Relaxed structures: Fm-3m Pt(100) on Fm-3m Ca(100)

2 cells of Pt(100) on 1 of Ca(100), with [010] along [011]; the film is strained by −0.2% and −0.2% in the plane and +0.4% along its normal. The learned potential PET-MAD placed the film on the substrate, for up to three pairs of terminations. DFT then relaxed up to 6 Å on each side of the interface, with the rest of the substrate held and the rest of the film rigid, and the same atoms of each slab alone.

The interface (Ca5Pt12), relaxed in r2SCAN+rVV10:
17
Lattice="3.928 0 0 0 3.928 0 0 0 38.4" pbc="T T F"
Ca 3.927 3.919 7.692
Ca 1.961 1.96 10.376
Ca 0 0 13.136
Ca 1.958 1.967 15.851
Ca 3.913 0.008 18.875
Pt 1.946 0.009 20.973
Pt 3.909 1.973 20.972
Pt 1.945 1.973 22.93
Pt 3.909 0.009 22.959
Pt 1.944 0.009 24.893
Pt 3.908 1.973 24.893
Pt 3.908 0.009 26.837
Pt 1.944 1.973 26.837
Pt 1.944 0.008 28.803
Pt 3.908 1.972 28.803
Pt 3.908 0.009 30.721
Pt 1.944 1.973 30.721

The slab of Fm-3m Ca(100) alone (Ca5), relaxed in r2SCAN+rVV10:
5
Lattice="3.928 0 0 0 3.928 0 0 0 24" pbc="T T F"
Ca 3.927 3.919 6.561
Ca 1.961 1.96 9.245
Ca 0 0 12.005
Ca 1.967 1.964 14.759
Ca 0.009 3.925 17.439

The strained slab of Fm-3m Pt(100) alone (Pt12), relaxed in r2SCAN+rVV10:
12
Lattice="3.928 0 0 0 3.928 0 0 0 23.04" pbc="T T F"
Pt 1.942 0.01 6.699
Pt 3.906 1.974 6.699
Pt 3.906 0.01 8.6
Pt 1.942 1.974 8.6
Pt 1.942 0.01 10.545
Pt 3.906 1.974 10.545
Pt 3.906 0.009 12.5
Pt 1.942 1.973 12.5
Pt 1.943 0.009 14.467
Pt 3.906 1.972 14.467
Pt 3.906 0.009 16.385
Pt 1.942 1.973 16.385
